Relaxed structures from a DFT study of Zn substituting for Ru at the Σ5 (310)[001] symmetric tilt grain boundary in CsCl-type RuAl

They can include metastable forms and reference structures, such as a clean host or a free molecule. Learned potentials proposed many of the starting structures, and made any amorphous part.

A periodic cell (Al78Ru77Zn), relaxed in r2SCAN with the first 24 atoms held:
156
Lattice="8.9491 0 0 0 9.4332 0 0 0 25.0331" pbc="T T T"
Ru 1.492 8.683 0.612
Ru 4.475 8.683 0.612
Ru 7.458 8.683 0.612
Al 0 4.099 0.861
Al 2.983 4.099 0.861
Al 5.966 4.099 0.861
Ru 1.492 5.923 1.692
Ru 4.475 5.923 1.692
Ru 7.458 5.923 1.692
Al 0 0.98 1.961
Al 2.983 0.98 1.961
Al 5.966 0.98 1.961
Al 0 8.631 23.527
Al 2.983 8.631 23.527
Al 5.966 8.631 23.527
Ru 1.492 3.82 23.87
Ru 4.475 3.82 23.87
Ru 7.458 3.82 23.87
Al 0 1.786 24.472
Al 2.983 1.786 24.472
Al 5.966 1.786 24.472
Ru 0 6.539 24.729
Ru 2.983 6.539 24.729
Ru 5.966 6.539 24.729
Ru 1.492 2.96 2.54
Ru 4.475 2.96 2.539
Ru 7.458 2.96 2.539
Al 2.982 7.75 2.63
Al 0.002 7.75 2.63
Al 5.966 7.75 2.63
Al 0.001 4.812 3.618
Al 2.982 4.812 3.618
Al 5.966 4.812 3.617
Ru 1.491 0.105 3.679
Ru 4.472 0.106 3.677
Ru 7.46 0.106 3.677
Al 0.001 2.036 4.533
Al 2.983 2.036 4.533
Al 5.966 2.036 4.531
Ru 1.491 6.717 4.485
Ru 4.472 6.718 4.482
Ru 7.46 6.718 4.482
Ru 1.492 3.878 5.48
Ru 4.474 3.877 5.48
Ru 7.458 3.877 5.481
Al 0.004 8.56 5.537
Al 2.979 8.56 5.537
Al 5.966 8.568 5.515
Ru 4.475 1.05 6.419
Ru 7.459 1.049 6.419
Ru 1.492 1.054 6.425
Al 0.002 5.792 6.374
Al 2.983 5.792 6.374
Al 5.966 5.786 6.363
Al 0.002 2.902 7.378
Al 2.984 2.902 7.378
Al 5.967 2.897 7.379
Ru 1.492 7.635 7.399
Ru 4.496 7.64 7.367
Ru 7.438 7.639 7.367
Al 2.987 0.109 8.284
Al 5.967 0.109 8.287
Al 8.948 0.109 8.284
Ru 1.492 4.842 8.289
Ru 4.483 4.825 8.251
Ru 7.452 4.825 8.251
Al 3.051 6.662 9.184
Al 8.884 6.662 9.184
Ru 1.493 1.989 9.332
Ru 4.49 1.969 9.332
Ru 7.446 1.968 9.332
Al 5.967 6.626 9.274
Al 3.03 3.887 9.988
Al 5.967 3.947 10.035
Al 8.904 3.886 9.988
Ru 1.492 8.449 10.203
Ru 4.473 8.487 10.181
Ru 7.462 8.487 10.181
Al 0.016 0.826 10.986
Al 2.971 0.826 10.986
Al 5.968 0.805 11.01
Zn 1.493 5.697 11.114
Ru 4.381 5.637 11.373
Ru 7.553 5.635 11.375
Al 5.967 7.651 11.948
Al 3.044 7.766 12.015
Al 8.889 7.766 12.016
Ru 2.993 2.892 12.233
Ru 5.967 2.883 12.229
Ru 8.942 2.891 12.233
Ru 1.494 0.711 13.132
Ru 4.464 0.739 13.124
Ru 7.473 0.739 13.124
Al 0.045 5.35 13.421
Al 2.944 5.35 13.421
Al 5.967 5.33 13.364
Ru 1.494 3.488 14.239
Ru 4.473 3.507 14.227
Ru 7.463 3.508 14.226
Al 0.021 8.423 14.517
Al 2.966 8.423 14.518
Al 5.968 8.436 14.479
Ru 1.494 6.457 15.136
Ru 4.478 6.457 15.076
Ru 7.459 6.457 15.074
Al 2.988 1.663 15.165
Al 5.968 1.673 15.154
Al 8.948 1.664 15.164
Al 0.001 4.608 16.166
Al 2.985 4.607 16.166
Al 5.968 4.617 16.151
Ru 1.494 9.321 16.235
Ru 4.48 9.318 16.207
Ru 7.457 9.318 16.207
Ru 1.494 2.701 17.024
Ru 4.479 2.705 17.014
Ru 7.457 2.705 17.013
Al 2.994 7.391 17.086
Al 5.968 7.389 17.064
Al 8.941 7.391 17.085
Ru 1.493 5.545 18.039
Ru 4.479 5.549 18.021
Ru 7.458 5.549 18.02
Al 2.992 0.872 18.08
Al 5.968 0.87 18.072
Al 8.943 0.872 18.08
Al 2.988 3.626 18.901
Al 5.967 3.628 18.898
Al 8.945 3.626 18.901
Ru 1.492 8.385 18.962
Ru 4.479 8.384 18.959
Ru 7.455 8.384 18.959
Ru 1.492 1.801 19.939
Ru 4.477 1.802 19.936
Ru 7.456 1.802 19.936
Al 2.987 6.538 19.921
Al 5.967 6.536 19.917
Al 8.947 6.538 19.921
Ru 1.492 4.601 20.77
Ru 4.476 4.603 20.767
Ru 7.457 4.604 20.767
Al 2.985 9.312 20.825
Al 5.967 9.313 20.826
Al 8.948 9.312 20.824
Al 2.985 2.823 21.822
Al 5.967 2.823 21.823
Al 8.947 2.823 21.822
Ru 1.492 7.444 21.877
Ru 4.475 7.445 21.876
Ru 7.458 7.445 21.876
Al 0 5.484 22.536
Al 2.984 5.484 22.536
Al 5.966 5.484 22.536
Ru 1.492 0.951 22.703
Ru 4.475 0.951 22.703
Ru 7.458 0.951 22.703

A periodic cell (Al78Ru77Zn), relaxed in r2SCAN with the first 24 atoms held:
156
Lattice="8.9491 0 0 0 9.4332 0 0 0 25.0331" pbc="T T T"
Ru 1.492 8.683 0.612
Ru 4.475 8.683 0.612
Ru 7.458 8.683 0.612
Al 0 4.099 0.861
Al 2.983 4.099 0.861
Al 5.966 4.099 0.861
Ru 1.492 5.923 1.692
Ru 4.475 5.923 1.692
Ru 7.458 5.923 1.692
Al 0 0.98 1.961
Al 2.983 0.98 1.961
Al 5.966 0.98 1.961
Al 0 8.631 23.527
Al 2.983 8.631 23.527
Al 5.966 8.631 23.527
Ru 1.492 3.82 23.87
Ru 4.475 3.82 23.87
Ru 7.458 3.82 23.87
Al 0 1.786 24.472
Al 2.983 1.786 24.472
Al 5.966 1.786 24.472
Ru 0 6.539 24.729
Ru 2.983 6.539 24.729
Ru 5.966 6.539 24.729
Ru 1.492 2.957 2.534
Ru 4.474 2.959 2.534
Ru 7.459 2.959 2.534
Al 0 7.749 2.633
Al 2.983 7.749 2.633
Al 5.966 7.748 2.635
Al 0.002 4.806 3.62
Al 2.982 4.806 3.62
Al 5.966 4.811 3.619
Ru 1.492 0.098 3.685
Ru 4.474 0.1 3.683
Ru 7.458 0.1 3.683
Al 0.006 2.034 4.529
Al 2.978 2.034 4.529
Al 5.966 2.044 4.511
Ru 1.491 6.712 4.492
Ru 4.469 6.712 4.486
Ru 7.463 6.711 4.487
Ru 1.492 3.872 5.483
Ru 4.475 3.87 5.481
Ru 7.458 3.87 5.482
Al 5.966 8.533 5.544
Al 0.002 8.547 5.551
Al 2.982 8.546 5.551
Ru 1.493 1.04 6.431
Ru 4.491 1.044 6.394
Ru 7.443 1.044 6.394
Al 0.001 5.786 6.38
Al 2.983 5.786 6.38
Al 5.966 5.791 6.369
Al 2.989 2.878 7.379
Al 5.966 2.863 7.386
Al 8.946 2.877 7.379
Ru 4.473 7.619 7.415
Ru 7.46 7.619 7.416
Ru 1.492 7.632 7.465
Al 3.04 0.144 8.22
Al 8.894 0.145 8.219
Ru 4.488 4.781 8.23
Ru 7.446 4.781 8.23
Al 5.967 0.11 8.284
Ru 1.492 4.802 8.25
Al 3.044 6.526 9.253
Al 8.89 6.526 9.253
Al 5.967 6.59 9.282
Ru 1.493 1.923 9.37
Ru 4.467 1.953 9.356
Ru 7.468 1.953 9.356
Al 0.004 3.919 10.016
Al 2.981 3.919 10.015
Al 5.967 3.918 10.015
Zn 1.493 8.41 10.019
Ru 4.416 8.474 10.188
Ru 7.519 8.475 10.188
Al 5.968 0.785 11.014
Al 0.007 0.81 11.051
Al 2.98 0.81 11.05
Ru 4.471 5.617 11.322
Ru 7.463 5.617 11.322
Ru 1.493 5.694 11.307
Al 5.967 7.64 11.936
Al 3.023 7.635 12.016
Al 8.91 7.634 12.015
Ru 0.013 2.91 12.232
Ru 2.971 2.909 12.231
Ru 5.965 2.89 12.217
Ru 4.464 0.741 13.136
Ru 7.472 0.743 13.137
Ru 1.494 0.832 13.19
Al 0.014 5.322 13.367
Al 2.973 5.322 13.367
Al 5.967 5.334 13.365
Ru 1.493 3.519 14.249
Ru 4.479 3.513 14.223
Ru 7.455 3.513 14.222
Al 0.016 8.473 14.494
Al 2.971 8.473 14.494
Al 5.968 8.452 14.473
Ru 4.47 6.483 15.045
Ru 7.466 6.483 15.045
Ru 1.494 6.483 15.058
Al 2.997 1.691 15.183
Al 5.968 1.683 15.157
Al 8.939 1.692 15.182
Al 2.99 4.635 16.146
Al 5.968 4.64 16.137
Al 8.945 4.635 16.146
Ru 1.493 9.338 16.226
Ru 4.48 9.329 16.21
Ru 7.456 9.33 16.21
Ru 1.493 2.723 17.018
Ru 4.481 2.726 17.015
Ru 7.454 2.726 17.015
Al 0 7.401 17.056
Al 2.986 7.401 17.056
Al 5.968 7.399 17.05
Ru 1.493 5.564 18.012
Ru 4.478 5.565 18.01
Ru 7.458 5.565 18.01
Al 2.991 0.887 18.075
Al 5.967 0.886 18.071
Al 8.943 0.888 18.075
Al 2.985 3.644 18.894
Al 5.967 3.645 18.896
Al 8.948 3.643 18.894
Ru 1.492 8.393 18.95
Ru 4.476 8.393 18.949
Ru 7.457 8.393 18.949
Ru 1.492 1.812 19.933
Ru 4.476 1.812 19.934
Ru 7.457 1.812 19.934
Al 0 6.546 19.912
Al 2.984 6.545 19.912
Al 5.967 6.546 19.912
Ru 1.492 4.61 20.762
Ru 4.475 4.611 20.763
Ru 7.458 4.612 20.763
Al 0 9.319 20.819
Al 2.983 9.319 20.819
Al 5.966 9.319 20.819
Al 0 2.829 21.82
Al 2.983 2.829 21.82
Al 5.967 2.829 21.821
Ru 1.492 7.45 21.871
Ru 4.475 7.45 21.87
Ru 7.458 7.45 21.871
Al 0 5.489 22.533
Al 2.983 5.489 22.533
Al 5.966 5.489 22.533
Ru 1.492 0.953 22.701
Ru 4.475 0.953 22.7
Ru 7.458 0.953 22.7

A slab (Al78Ru77Zn, net moment 5.1 μB), relaxed in r2SCAN with the first 24 atoms held:
156
Lattice="8.9491 0 0 0 9.4332 0 0 0 37.64" pbc="T T F"
Al 0.002 8.624 17.707
Al 2.985 8.624 17.707
Al 5.968 8.624 17.707
Ru 1.493 3.805 18.046
Ru 4.476 3.805 18.046
Ru 7.459 3.805 18.046
Al 0.002 1.776 18.647
Al 2.985 1.776 18.647
Al 5.968 1.776 18.647
Ru 0.002 6.536 18.913
Ru 2.985 6.536 18.913
Ru 5.968 6.536 18.913
Ru 1.493 8.679 19.827
Ru 4.476 8.679 19.827
Ru 7.459 8.679 19.827
Al 0.002 4.094 20.071
Al 2.985 4.094 20.071
Al 5.968 4.094 20.071
Ru 1.493 5.921 20.908
Ru 4.476 5.921 20.908
Ru 7.459 5.921 20.908
Al 0.002 0.979 21.171
Al 2.985 0.979 21.171
Al 5.968 0.979 21.171
Zn 0.003 2.732 6.448
Ru 3.042 2.64 6.512
Ru 5.911 2.641 6.512
Ru 1.477 0.896 7.485
Ru 4.478 0.883 7.501
Ru 7.479 0.896 7.486
Al 2.979 5.414 7.619
Al 5.974 5.413 7.619
Al 0.003 5.409 7.668
Ru 1.504 3.585 8.368
Ru 4.477 3.564 8.353
Ru 7.451 3.585 8.367
Al 2.949 8.402 8.446
Al 6.005 8.402 8.445
Al 0.002 8.383 8.453
Ru 4.477 6.493 9.242
Ru 1.498 6.496 9.267
Ru 7.456 6.495 9.267
Al 0.003 1.729 9.422
Al 2.962 1.718 9.423
Al 5.992 1.719 9.423
Al 0.002 4.625 10.331
Al 2.97 4.621 10.316
Al 5.983 4.62 10.316
Ru 1.491 9.293 10.333
Ru 4.477 9.292 10.304
Ru 7.463 9.293 10.332
Ru 1.493 2.727 11.231
Ru 4.476 2.73 11.208
Ru 7.46 2.727 11.232
Al 0.002 7.41 11.229
Al 2.989 7.412 11.222
Al 5.965 7.412 11.222
Al 0.002 0.846 12.203
Al 2.991 0.844 12.197
Al 5.962 0.844 12.197
Ru 1.495 5.554 12.199
Ru 4.476 5.552 12.183
Ru 7.458 5.554 12.199
Al 0.002 3.64 13.1
Al 2.989 3.641 13.093
Al 5.962 3.641 13.094
Ru 1.496 8.38 13.121
Ru 4.476 8.381 13.12
Ru 7.456 8.38 13.121
Ru 1.496 1.787 14.086
Ru 4.475 1.787 14.085
Ru 7.455 1.787 14.086
Al 0.001 6.535 14.091
Al 2.989 6.531 14.088
Al 5.963 6.531 14.088
Ru 1.493 4.602 14.954
Ru 4.475 4.602 14.954
Ru 7.458 4.602 14.954
Al 0.002 9.309 14.993
Al 2.986 9.308 14.995
Al 5.966 9.308 14.995
Al 0.001 2.809 15.982
Al 2.985 2.81 15.985
Al 5.966 2.81 15.986
Ru 1.492 7.44 16.045
Ru 4.476 7.439 16.049
Ru 7.46 7.44 16.045
Al 0.001 5.48 16.719
Al 2.984 5.48 16.72
Al 5.968 5.48 16.72
Ru 1.493 0.943 16.872
Ru 4.476 0.942 16.873
Ru 7.46 0.942 16.872
Ru 1.493 2.96 21.758
Ru 4.476 2.959 21.757
Ru 7.46 2.96 21.758
Al 0.002 7.744 21.86
Al 2.985 7.744 21.86
Al 5.967 7.744 21.86
Al 0.002 4.818 22.831
Al 2.985 4.818 22.831
Al 5.968 4.818 22.831
Ru 1.493 0.104 22.896
Ru 4.476 0.104 22.896
Ru 7.459 0.104 22.896
Ru 1.493 6.716 23.721
Ru 4.476 6.716 23.721
Ru 7.459 6.716 23.721
Al 0.002 2.025 23.754
Al 2.985 2.025 23.753
Al 5.968 2.025 23.753
Ru 1.494 3.871 24.693
Ru 4.477 3.871 24.693
Ru 7.46 3.871 24.693
Al 0.002 8.561 24.753
Al 2.985 8.561 24.754
Al 5.968 8.561 24.754
Al 0.003 5.782 25.607
Al 2.986 5.782 25.607
Al 5.969 5.782 25.607
Ru 1.494 1.042 25.653
Ru 4.477 1.042 25.653
Ru 7.46 1.042 25.653
Al 0.003 2.914 26.589
Al 2.986 2.914 26.589
Al 5.969 2.914 26.589
Ru 1.494 7.639 26.612
Ru 4.477 7.639 26.612
Ru 7.46 7.639 26.612
Al 0.004 0.091 27.541
Al 2.987 0.091 27.541
Al 5.97 0.091 27.541
Ru 1.495 4.809 27.464
Ru 4.478 4.809 27.464
Ru 7.461 4.809 27.464
Ru 1.496 2.013 28.548
Ru 4.479 2.013 28.548
Ru 7.462 2.013 28.548
Al 0.003 6.653 28.464
Al 2.986 6.653 28.464
Al 5.969 6.653 28.464
Al 0.003 3.894 29.334
Al 2.986 3.894 29.334
Al 5.97 3.894 29.334
Ru 1.495 8.554 29.496
Ru 4.478 8.554 29.496
Ru 7.462 8.554 29.496
Al 0.003 0.944 30.169
Al 2.986 0.944 30.169
Al 5.969 0.944 30.169
Ru 1.496 5.667 30.341
Ru 4.479 5.667 30.341
Ru 7.462 5.667 30.341
Al 0.003 7.44 31.14
Al 2.986 7.44 31.14
Al 5.969 7.44 31.14
